Relaxed structures from a DFT study of interstitial H in a stack of amorphous SiO2 between Mo(110) electrodes with 1.8 more O per nm²

They can include metastable forms and reference structures, such as a clean host or a free molecule. Learned potentials proposed many of the starting structures, and made any amorphous part.

A periodic cell (HMo80O88Si42), relaxed in r2SCAN:
211
Lattice="10.3305 0 0 -0.961 10.8722 0 0.6395 -0.0669 28.3016" pbc="T T T"
Mo 0.238 2.497 0.018
Mo 7.998 3.088 0.035
Mo 5.29 3.784 0.034
Mo 2.769 4.287 0.012
Mo 5.069 6.422 0.006
Mo 2.416 7.194 0.045
Mo -0.282 7.756 0.005
Mo 8.182 0.432 0.056
Mo 2.957 1.712 0.093
Mo 7.693 5.804 0.147
Mo 7.321 8.522 0.1
Mo 2.074 9.827 0.072
Mo -0.448 10.738 0.055
Mo 3.42 10.864 2.149
Mo 9.361 1.382 2.205
Mo 6.729 2.083 2.199
Mo 4.138 2.734 2.222
Mo 1.445 3.437 2.208
Mo 9.139 4.1 2.232
Mo 6.502 4.79 2.2
Mo 3.857 5.472 2.17
Mo 1.195 6.148 2.222
Mo 8.907 6.815 2.203
Mo 6.211 7.522 2.176
Mo 3.616 8.172 2.202
Mo 0.967 8.884 2.177
Mo 8.669 9.533 2.172
Mo 6.003 10.26 2.183
Mo 1.682 0.735 2.26
Mo 8.18 0.38 4.423
Mo 5.543 1.04 4.43
Mo 2.89 1.709 4.432
Mo 7.944 3.082 4.433
Mo 5.295 3.757 4.448
Mo 2.649 4.44 4.431
Mo 7.692 5.803 4.433
Mo 5.041 6.476 4.423
Mo 2.413 7.165 4.425
Mo -0.232 7.844 4.432
Mo 7.453 8.528 4.414
Mo 4.819 9.196 4.411
Mo 2.17 9.882 4.434
Mo -0.478 10.572 4.429
Mo 0.235 2.429 4.465
Mo 0.01 5.135 4.466
Mo 4.361 0.026 6.617
Mo 6.489 4.765 6.645
Mo 6.264 7.516 6.61
Mo 0.99 8.875 6.628
Mo 1.664 0.735 6.684
Mo 9.377 1.397 6.694
Mo 6.721 2.07 6.701
Mo 4.071 2.752 6.682
Mo 1.448 3.428 6.667
Mo 9.125 4.116 6.7
Mo 3.828 5.479 6.658
Mo 1.204 6.132 6.71
Mo 8.885 6.849 6.667
Mo 3.617 8.155 6.657
Mo 8.665 9.562 6.691
Mo 6.024 10.197 6.659
Mo 5.131 6.463 8.738
Mo 2.168 9.894 8.745
Mo 5.531 1.017 8.768
Mo 2.932 1.63 8.774
Mo -0.036 5.082 8.815
Mo 7.686 5.907 8.778
Mo -0.251 7.879 8.842
Mo 4.83 9.249 8.78
Mo 8.236 0.462 8.855
Mo 0.143 2.493 8.929
Mo 7.821 3.086 8.894
Mo 5.217 3.895 8.935
Mo 2.576 4.341 8.946
Mo 2.491 7.273 8.921
Mo 7.368 8.528 8.944
Mo -0.425 10.401 8.906
H 5.657 10.775 9.893
O 1.819 2.724 10.03
O 9.339 6.277 10.31
O 9.835 0.709 10.391
O 4.093 6.94 10.518
O 6.457 3.225 10.586
Si 1.184 8.765 10.812
Si 4.25 5.332 10.91
O 7.07 8.444 10.87
O 2.678 4.987 11.344
Si 9.79 6.534 11.887
O 0.669 7.618 11.879
O 1.734 9.883 11.878
Si 9.775 0.616 12.034
Si 6.52 3.95 12.048
O 5.272 4.984 12.175
O 8.098 4.462 12.288
O 0.226 5.178 12.426
Si 7.6 8.588 12.376
O 8.351 10.027 12.507
O 8.882 1.844 12.573
O 0.888 0.839 12.661
Si 1.771 4.715 12.66
O 8.576 7.295 12.682
O 4.034 9.918 13.029
O 1.942 3.166 13.07
O 6.704 2.937 13.345
Si 8.35 3.166 13.328
Si 2.444 10.128 13.294
O 6.393 8.67 13.458
Si 1.756 1.689 13.698
O 3.093 0.776 13.84
O 2.386 5.586 13.858
Si 5.121 9.402 14.119
O 1.978 9.054 14.44
O 9.231 3.483 14.646
O 5.487 10.748 14.95
O 1.001 1.925 15.127
O 4.387 8.331 15.089
O 5.346 2.372 15.5
Si 2.386 5.34 15.453
Si 2.855 8.338 15.618
Si 0.104 3.153 15.731
O 3.757 4.555 15.815
O 1.072 4.462 15.9
Si 6.248 1.093 15.967
O 2.353 6.851 16.043
O 7.738 1.583 16.335
Si 4.912 3.625 16.437
O 6.277 4.445 16.845
O 2.773 9.266 16.938
O 9.81 2.707 17.181
O 5.562 0.627 17.363
O 5.236 6.787 17.365
Si 8.693 1.585 17.631
O 0.341 9.817 17.701
O 9.356 0.132 17.837
O 4.304 2.985 17.798
Si 6.397 5.699 17.863
O 7.946 6.164 18.085
Si 1.893 9.993 18.06
O 3.148 0.7 18.256
Si 4.549 1.481 18.316
Si 9.381 10.032 18.643
Si 4.463 6.643 18.823
O 8.715 8.571 18.843
O 2.898 6.197 18.907
O 7.83 1.81 19.01
O 0.185 6.604 19.092
Si 8.918 6.992 19.128
O 5.575 5.5 19.302
O 2.214 9.322 19.473
O 4.7 8.042 19.554
O 5.26 1.544 19.765
Si 1.584 6.276 19.897
Si 6.795 1.123 20.084
O 5.869 10.367 20.115
O 9.817 10.713 20.06
O 8.366 6.706 20.615
O 1.382 4.876 20.686
Si 5.196 9.024 20.721
O 1.958 7.357 21.049
Si 2.311 8.939 21.025
O 7.145 1.648 21.562
O 6.347 8.278 21.57
O 3.814 9.295 21.564
Si -0.21 10.527 21.649
Si 7.394 7.063 21.84
O 1.165 9.7 21.859
Si 1.253 4.346 22.203
O 8.788 9.791 22.215
O 10.258 3.408 22.347
O 6.572 5.756 22.254
O 0.985 1.02 22.481
O 2.508 3.365 22.607
Si 7.418 1.548 23.134
O 8.274 7.469 23.14
O 4.881 4.188 23.23
Si 10.355 2.061 23.265
O 1.23 5.58 23.26
O 8.972 1.24 23.423
Si 5.771 5.468 23.61
Si 8.429 9.009 23.588
O 7.216 2.999 23.781
Si 3.551 3.527 23.83
O 6.477 0.473 23.893
O 4.836 6.692 24.056
O 7.096 9.396 24.432
O 9.754 9.228 24.503
O 3.971 2.243 24.727
O 0.492 2.553 24.745
O 4.377 9.102 24.718
Si 1.751 5.652 24.815
O 2.938 4.558 24.911
O 6.771 5.212 24.884
Si 5.678 10.074 24.891
O 2.442 7.136 25.045
Si 4.033 7.57 25.142
Si 7.221 3.7 25.216
O 0.448 5.086 25.675
O 8.646 3.538 25.978
Si 10.366 3.466 26.054
Si 9.843 9.28 26.093
O 6.072 3.002 26.152
Si 4.469 2.364 26.304
O 5.711 10.468 26.471
O 4.592 7.403 26.694
O 9.226 7.909 26.743
O 9.082 10.572 26.734
O 0.997 9.372 26.81
O 2.425 5.566 27.215
Mo 5.462 9.085 28.138
Mo 6.156 0.853 28.226
Mo 0.722 5.13 28.271

A periodic cell (HMo80O88Si42), relaxed in r2SCAN:
211
Lattice="10.3305 0 0 -0.961 10.8722 0 0.6395 -0.0669 28.3016" pbc="T T T"
Mo 0.247 2.488 0.021
Mo 8.004 3.078 0.043
Mo 5.299 3.774 0.035
Mo 2.777 4.282 0.02
Mo 5.081 6.414 0.011
Mo -0.273 7.75 0.008
Mo 8.193 0.421 0.058
Mo 2.964 1.704 0.096
Mo 7.704 5.796 0.148
Mo 2.425 7.184 0.05
Mo 7.33 8.512 0.103
Mo 2.084 9.817 0.076
Mo -0.436 10.727 0.058
Mo 9.37 1.371 2.209
Mo 6.738 2.073 2.201
Mo 4.144 2.723 2.228
Mo 1.451 3.426 2.212
Mo 9.148 4.089 2.236
Mo 6.51 4.78 2.206
Mo 3.865 5.458 2.173
Mo 1.203 6.138 2.225
Mo 8.917 6.804 2.205
Mo 6.219 7.511 2.178
Mo 3.626 8.162 2.206
Mo 0.978 8.875 2.185
Mo 8.68 9.523 2.174
Mo 6.011 10.25 2.184
Mo 3.429 10.855 2.153
Mo 1.691 0.725 2.264
Mo 8.19 0.367 4.425
Mo 5.551 1.031 4.433
Mo 2.897 1.702 4.439
Mo 7.955 3.068 4.438
Mo 2.66 4.431 4.436
Mo 7.702 5.793 4.431
Mo 5.05 6.469 4.427
Mo 2.424 7.154 4.428
Mo -0.221 7.832 4.435
Mo 7.464 8.519 4.415
Mo 4.827 9.187 4.414
Mo 2.18 9.87 4.438
Mo -0.473 10.566 4.437
Mo 0.246 2.418 4.47
Mo 5.306 3.746 4.452
Mo 0.02 5.124 4.471
Mo 4.369 0.023 6.616
Mo 6.494 4.755 6.647
Mo 6.275 7.499 6.603
Mo 0.993 8.865 6.626
Mo 1.677 0.719 6.695
Mo 9.378 1.38 6.721
Mo 6.739 2.066 6.696
Mo 4.081 2.744 6.689
Mo 1.451 3.412 6.681
Mo 9.13 4.115 6.704
Mo 3.835 5.467 6.659
Mo 1.217 6.126 6.714
Mo 8.89 6.84 6.67
Mo 3.622 8.155 6.675
Mo 8.678 9.546 6.68
Mo 6.032 10.188 6.654
Mo 5.131 6.456 8.739
Mo 8.256 0.408 8.842
Mo 5.552 1.027 8.778
Mo 2.931 1.646 8.774
Mo -0.043 5.074 8.82
Mo 7.679 5.903 8.787
Mo -0.246 7.882 8.835
Mo 4.86 9.237 8.751
Mo 2.188 9.886 8.791
Mo 0.144 2.527 8.945
Mo 7.817 3.084 8.89
Mo 5.214 3.881 8.933
Mo 2.474 7.24 8.907
Mo -0.415 10.396 8.906
Mo 2.589 4.341 8.953
Mo 7.36 8.564 8.962
H 3.797 10.418 9.852
O 1.824 2.723 10.042
O 9.331 6.276 10.308
O 9.816 0.712 10.389
O 4.087 6.941 10.516
O 6.43 3.176 10.589
Si 1.151 8.815 10.824
Si 4.245 5.334 10.907
O 7.092 8.444 10.886
O 2.678 4.99 11.355
Si 9.793 6.535 11.882
O 0.674 7.615 11.852
O 1.694 9.89 11.931
Si 9.775 0.617 12.034
Si 6.51 3.929 12.037
O 5.274 4.977 12.162
O 8.093 4.432 12.264
O 0.226 5.18 12.428
Si 7.618 8.59 12.392
O 8.391 10.017 12.517
O 0.888 0.89 12.64
O 8.851 1.814 12.589
Si 1.773 4.728 12.672
O 8.586 7.289 12.695
O 4.02 9.919 13.046
O 1.963 3.186 13.102
Si 8.335 3.154 13.327
Si 2.432 10.129 13.33
O 6.688 2.937 13.352
O 6.4 8.688 13.463
Si 1.752 1.704 13.708
O 3.078 0.78 13.87
O 2.378 5.611 13.868
Si 5.119 9.403 14.126
O 1.978 9.058 14.482
O 9.219 3.485 14.642
O 5.481 10.748 14.958
O 0.981 1.928 15.13
O 4.394 8.325 15.096
O 5.35 2.371 15.51
Si 2.382 5.343 15.46
Si 2.867 8.334 15.644
Si 0.09 3.161 15.731
O 3.75 4.547 15.814
O 1.063 4.468 15.898
Si 6.25 1.092 15.977
O 2.362 6.847 16.066
O 7.744 1.573 16.341
Si 4.912 3.627 16.44
O 6.275 4.455 16.839
O 2.8 9.254 16.969
O 9.8 2.721 17.184
O 5.567 0.63 17.375
O 5.234 6.793 17.377
Si 8.698 1.585 17.638
O 0.359 9.799 17.719
O 9.384 0.142 17.842
O 4.312 2.992 17.807
Si 6.396 5.703 17.866
O 7.945 6.168 18.087
Si 1.91 9.995 18.076
O 3.149 0.707 18.249
Si 4.552 1.486 18.323
Si 9.394 10.03 18.651
Si 4.463 6.638 18.836
O 8.715 8.575 18.847
O 2.898 6.194 18.918
O 7.831 1.8 19.016
O 0.185 6.605 19.094
Si 8.918 6.994 19.13
O 5.577 5.493 19.304
O 2.241 9.352 19.499
O 4.7 8.03 19.579
O 5.26 1.544 19.774
Si 1.582 6.278 19.904
Si 6.794 1.118 20.091
O 5.862 10.361 20.123
O 9.83 10.707 20.07
O 8.367 6.706 20.617
O 1.378 4.88 20.696
Si 5.199 9.018 20.739
Si 2.319 8.943 21.045
O 1.953 7.364 21.051
O 7.149 1.641 21.569
O 6.358 8.28 21.584
O 3.822 9.284 21.592
Si -0.201 10.526 21.66
Si 7.402 7.06 21.847
O 1.173 9.701 21.881
Si 1.256 4.347 22.213
O 8.795 9.79 22.223
O 6.579 5.754 22.26
O 10.261 3.409 22.358
O 0.99 1.023 22.486
O 2.512 3.367 22.612
Si 7.424 1.544 23.14
O 8.288 7.464 23.144
O 4.887 4.185 23.234
Si 10.36 2.06 23.273
O 1.235 5.58 23.271
O 8.979 1.238 23.431
Si 5.777 5.464 23.615
Si 8.439 9.004 23.593
O 7.22 2.995 23.785
Si 3.557 3.525 23.834
O 6.486 0.468 23.901
O 4.842 6.689 24.061
O 7.106 9.389 24.438
O 9.765 9.222 24.507
O 3.977 2.239 24.729
O 4.386 9.098 24.729
O 0.501 2.55 24.752
Si 1.759 5.649 24.826
O 2.946 4.554 24.917
O 6.777 5.208 24.889
Si 5.689 10.069 24.898
O 2.45 7.133 25.054
Si 4.042 7.565 25.149
Si 7.227 3.696 25.221
O 0.455 5.081 25.686
O 8.653 3.533 25.981
Si 10.373 3.46 26.062
Si 9.854 9.273 26.097
O 6.077 2.997 26.155
Si 4.476 2.354 26.306
O 5.727 10.462 26.479
O 4.602 7.395 26.701
O 9.236 7.902 26.745
O 9.096 10.566 26.736
O 1.009 9.362 26.813
O 2.434 5.559 27.219
Mo 5.47 9.076 28.142
Mo 6.165 0.845 28.231
Mo 0.731 5.118 28.274

A periodic cell (HMo80O88Si42), relaxed in r2SCAN:
211
Lattice="10.3305 0 0 -0.961 10.8722 0 0.6395 -0.0669 28.3016" pbc="T T T"
Mo 0.24 2.487 0.02
Mo 7.998 3.077 0.043
Mo 5.294 3.77 0.04
Mo 2.771 4.278 0.018
Mo 5.076 6.409 0.01
Mo 2.419 7.183 0.048
Mo -0.276 7.742 0.01
Mo 8.187 0.421 0.058
Mo 2.96 1.701 0.097
Mo 7.329 8.508 0.101
Mo 2.079 9.814 0.073
Mo -0.444 10.728 0.058
Mo 7.699 5.792 0.152
Mo 9.364 1.37 2.21
Mo 6.732 2.071 2.203
Mo 4.141 2.722 2.227
Mo 1.446 3.424 2.211
Mo 9.142 4.086 2.239
Mo 6.505 4.775 2.208
Mo 3.86 5.457 2.174
Mo 1.199 6.133 2.227
Mo 8.911 6.8 2.206
Mo 6.216 7.505 2.178
Mo 3.62 8.158 2.202
Mo 0.971 8.871 2.182
Mo 8.673 9.52 2.172
Mo 6.008 10.246 2.182
Mo 3.423 10.852 2.152
Mo 1.683 0.725 2.262
Mo 8.183 0.366 4.425
Mo 5.547 1.027 4.43
Mo 2.889 1.699 4.433
Mo 7.949 3.069 4.445
Mo 2.654 4.425 4.44
Mo 7.695 5.786 4.44
Mo 5.043 6.462 4.429
Mo 2.417 7.149 4.424
Mo -0.228 7.828 4.431
Mo 7.458 8.512 4.411
Mo 4.826 9.179 4.405
Mo 2.175 9.867 4.434
Mo -0.478 10.56 4.433
Mo 0.236 2.418 4.473
Mo 5.297 3.745 4.458
Mo 0.012 5.122 4.476
Mo 4.351 0.009 6.587
Mo 6.272 7.503 6.608
Mo 0.991 8.853 6.625
Mo 6.029 10.187 6.648
Mo 1.671 0.72 6.682
Mo 9.38 1.375 6.715
Mo 6.725 2.053 6.711
Mo 4.074 2.734 6.693
Mo 1.448 3.414 6.679
Mo 9.12 4.106 6.716
Mo 6.487 4.748 6.659
Mo 3.829 5.466 6.669
Mo 1.206 6.12 6.718
Mo 8.881 6.834 6.673
Mo 3.618 8.145 6.66
Mo 8.678 9.542 6.678
Mo 5.125 6.462 8.745
Mo 4.823 9.236 8.734
Mo 2.172 9.883 8.739
Mo 5.533 0.988 8.762
Mo 2.956 1.611 8.78
Mo -0.046 5.077 8.822
Mo 7.688 5.903 8.787
Mo -0.262 7.883 8.843
Mo 8.242 0.402 8.851
Mo 0.164 2.516 8.933
Mo 7.827 3.089 8.923
Mo 2.481 7.267 8.933
Mo -0.416 10.396 8.9
Mo 5.215 3.924 8.97
Mo 2.582 4.325 8.969
Mo 7.346 8.57 8.959
H 7.099 1.274 9.979
O 1.843 2.705 10.04
O 9.33 6.288 10.319
O 9.879 0.743 10.367
O 4.07 6.96 10.515
O 6.511 3.446 10.609
Si 1.194 8.785 10.811
Si 4.239 5.362 10.936
O 7.045 8.423 10.875
O 2.667 4.991 11.353
Si 9.789 6.56 11.893
O 0.698 7.613 11.858
O 1.725 9.896 11.892
Si 9.759 0.684 12.011
Si 6.532 4.08 12.103
O 5.248 5.068 12.228
O 8.095 4.611 12.387
O 0.22 5.202 12.442
Si 7.584 8.634 12.371
O 8.938 1.988 12.498
O 8.235 10.123 12.466
O 0.852 0.811 12.713
Si 1.758 4.718 12.668
O 8.612 7.385 12.684
O 4.029 9.934 13.038
O 1.899 3.162 13.06
O 6.732 2.994 13.338
Si 8.375 3.249 13.336
Si 2.439 10.143 13.306
O 6.386 8.674 13.465
Si 1.737 1.691 13.712
O 3.085 0.793 13.845
O 2.388 5.572 13.869
Si 5.121 9.418 14.123
O 1.979 9.071 14.456
O 9.244 3.505 14.675
O 5.503 10.767 14.941
O 4.391 8.352 15.101
O 1.007 1.939 15.152
O 5.373 2.389 15.498
Si 2.397 5.345 15.466
Si 2.859 8.35 15.628
Si 0.114 3.167 15.759
O 3.774 4.566 15.821
O 1.088 4.471 15.931
Si 6.265 1.104 15.968
O 2.363 6.859 16.044
O 7.755 1.584 16.348
Si 4.932 3.637 16.438
O 6.295 4.461 16.843
O 2.778 9.263 16.957
O 9.815 2.72 17.206
O 5.568 0.632 17.355
O 5.247 6.8 17.37
Si 8.702 1.592 17.649
O 0.349 9.806 17.725
O 4.328 2.995 17.799
O 9.373 0.142 17.859
Si 6.409 5.713 17.865
O 7.957 6.178 18.087
Si 1.902 10.005 18.071
O 3.146 0.718 18.231
Si 4.554 1.485 18.308
Si 9.391 10.036 18.665
Si 4.472 6.65 18.826
O 2.907 6.201 18.907
O 8.717 8.58 18.872
O 7.828 1.812 19.023
O 0.194 6.612 19.092
Si 8.928 6.997 19.138
O 5.586 5.509 19.303
O 2.245 9.371 19.496
O 4.702 8.046 19.564
O 5.255 1.532 19.762
Si 1.593 6.283 19.897
Si 6.791 1.123 20.092
O 5.877 10.367 20.128
O -0.495 10.719 20.078
O 8.379 6.693 20.623
O 1.391 4.885 20.689
Si 5.207 9.022 20.732
O 1.967 7.371 21.041
Si 2.328 8.951 21.039
O 7.126 1.653 21.571
O 6.363 8.272 21.57
O 3.832 9.289 21.587
Si -0.194 10.528 21.666
Si 7.407 7.054 21.846
O 1.181 9.702 21.88
Si 1.262 4.349 22.204
O 8.802 9.787 22.223
O 10.268 3.409 22.345
O 6.581 5.75 22.262
O 0.997 1.021 22.497
O 2.516 3.367 22.608
Si 7.419 1.549 23.139
O 8.285 7.464 23.146
O 4.888 4.184 23.237
Si 10.359 2.063 23.267
O 1.237 5.582 23.263
O 8.976 1.241 23.411
Si 5.777 5.465 23.616
Si 8.439 9.003 23.593
O 7.223 2.999 23.79
Si 3.556 3.525 23.834
O 6.486 0.472 23.904
O 4.84 6.69 24.058
O 7.106 9.392 24.435
O 9.764 9.22 24.509
O 3.973 2.239 24.731
O 0.489 2.555 24.748
O 4.387 9.097 24.73
Si 1.756 5.65 24.819
O 2.942 4.555 24.915
O 6.773 5.211 24.894
Si 5.689 10.07 24.898
O 2.449 7.133 25.051
Si 4.041 7.565 25.148
Si 7.224 3.699 25.225
O 0.451 5.085 25.677
O 8.649 3.538 25.988
Si 10.368 3.467 26.058
Si 9.852 9.269 26.099
O 6.074 2.996 26.157
Si 4.472 2.356 26.308
O 5.726 10.461 26.48
O 4.6 7.389 26.7
O 9.236 7.897 26.745
O 9.087 10.559 26.739
O 1.006 9.364 26.815
O 2.428 5.557 27.218
Mo 5.468 9.075 28.144
Mo 6.159 0.843 28.229
Mo 0.728 5.115 28.276
